Relaxed surfaces of Li6Ca3Sn5 (Immm)

Miller indices refer to the conventional cell with roughly a = 4.7 Å, b = 10.0 Å, c = 13.7 Å. A slab's termination, or an adsorbate's site, needn't be the most stable one. Unless it was free, the lattice is the bulk crystal's, which may come from another functional.

A (001) slab with CaLi2Sn beyond the crystal's formula (Ca7Li14Sn11), relaxed in r2SCAN:
32
Lattice="4.7025 0 0 0 10.065 0 0 0 28.6665" pbc="T T F"
Li 0 3.522 7.617
Li 0 6.543 7.617
Ca 2.351 0 7.963
Sn 2.351 5.033 8.223
Sn 0 1.461 9.554
Sn 0 8.604 9.554
Li 2.351 2.79 9.799
Li 2.351 7.275 9.799
Ca 0 5.033 10.605
Ca 2.351 0 11.551
Li 0 2.147 12.425
Li 0 7.919 12.425
Sn 2.351 3.598 12.64
Sn 2.351 6.467 12.64
Sn 0 0 14.333
Li 2.351 1.502 14.333
Ca 0 5.033 14.333
Li 2.351 8.563 14.333
Sn 2.351 3.598 16.026
Sn 2.351 6.467 16.026
Li 0 2.147 16.242
Li 0 7.919 16.242
Ca 2.351 0 17.115
Ca 0 5.033 18.062
Li 2.351 2.79 18.868
Li 2.351 7.275 18.868
Sn 0 1.461 19.113
Sn 0 8.604 19.113
Sn 2.351 5.033 20.443
Ca 2.351 0 20.704
Li 0 3.522 21.049
Li 0 6.543 21.049

A (001) slab with Ca4Li2Sn2 beyond the crystal's formula (Ca16Li26Sn22), relaxed in r2SCAN:
64
Lattice="9.4051 0 0 0 10.065 0 0 0 28.6665" pbc="T T F"
Ca 0 3.528 7.099
Li 4.703 3.61 7.562
Li 4.703 6.696 7.648
Li 0 6.769 7.707
Ca 2.348 9.937 7.959
Ca 7.057 9.937 7.959
Sn 2.372 5.214 8.142
Sn 7.033 5.214 8.142
Sn 0 1.492 9.45
Sn 4.703 1.494 9.487
Li 2.363 2.866 9.629
Li 7.042 2.866 9.629
Sn 0 8.668 9.71
Sn 4.703 8.668 9.671
Li 2.354 7.319 9.863
Li 7.051 7.319 9.863
Ca 0 5.034 10.585
Ca 4.703 5.058 10.577
Ca 2.347 0.079 11.558
Ca 7.058 0.079 11.558
Li 0 2.168 12.442
Li 4.703 2.159 12.417
Li 0 7.925 12.464
Li 4.703 7.923 12.462
Sn 2.358 3.584 12.599
Sn 7.047 3.584 12.599
Sn 2.352 6.453 12.638
Sn 7.053 6.453 12.638
Sn 0 0.002 14.336
Li 2.354 1.517 14.342
Li 7.052 1.517 14.342
Ca 0 5.036 14.329
Ca 4.703 5.029 14.338
Li 2.349 8.548 14.324
Li 7.056 8.548 14.324
Sn 4.703 10.063 14.331
Sn 2.35 3.612 16.029
Sn 7.055 3.612 16.029
Sn 2.345 6.481 16.067
Sn 7.06 6.481 16.067
Li 0 2.142 16.205
Li 4.703 2.14 16.202
Li 0 7.906 16.25
Li 4.703 7.898 16.225
Ca 2.355 9.986 17.108
Ca 7.05 9.986 17.108
Ca 0 5.007 18.089
Ca 4.703 5.031 18.081
Li 2.349 2.746 18.803
Li 7.056 2.746 18.803
Sn 0 1.397 18.996
Sn 4.703 1.397 18.956
Li 2.339 7.199 19.037
Li 7.066 7.199 19.037
Sn 0 8.571 19.18
Sn 4.703 8.573 19.217
Sn 2.33 4.851 20.525
Sn 7.075 4.851 20.525
Ca 2.354 0.128 20.708
Ca 7.051 0.128 20.708
Li 4.703 3.296 20.96
Li 0 3.369 21.019
Li 0 6.455 21.104
Ca 4.703 6.537 21.567

A (001) slab with Ca3Sn beyond the crystal's formula (Ca9Li12Sn11), relaxed in r2SCAN:
32
Lattice="4.7025 0 0 0 10.065 0 0 0 28.6665" pbc="T T F"
Ca 0 3.617 6.842
Li 0 6.932 7.546
Sn 2.351 5.406 7.801
Ca 2.351 9.934 7.811
Sn 0 1.595 9.265
Li 2.351 3.011 9.403
Li 2.351 7.367 9.744
Sn 0 8.794 9.668
Ca 0 5.067 10.369
Ca 2.351 0.163 11.511
Li 0 2.182 12.412
Sn 2.351 3.597 12.352
Sn 2.351 6.387 12.392
Li 0 7.929 12.396
Sn 0 0 14.333
Ca 0 5.033 14.333
Li 2.351 8.38 14.309
Li 2.351 1.685 14.358
Li 0 2.136 16.271
Sn 2.351 3.678 16.275
Sn 2.351 6.469 16.315
Li 0 7.883 16.254
Ca 2.351 9.902 17.155
Ca 0 4.998 18.298
Li 2.351 2.698 18.922
Sn 0 1.271 18.998
Li 2.351 7.054 19.263
Sn 0 8.47 19.401
Ca 2.351 0.131 20.856
Sn 2.351 4.659 20.866
Li 0 3.133 21.121
Ca 0 6.448 21.825
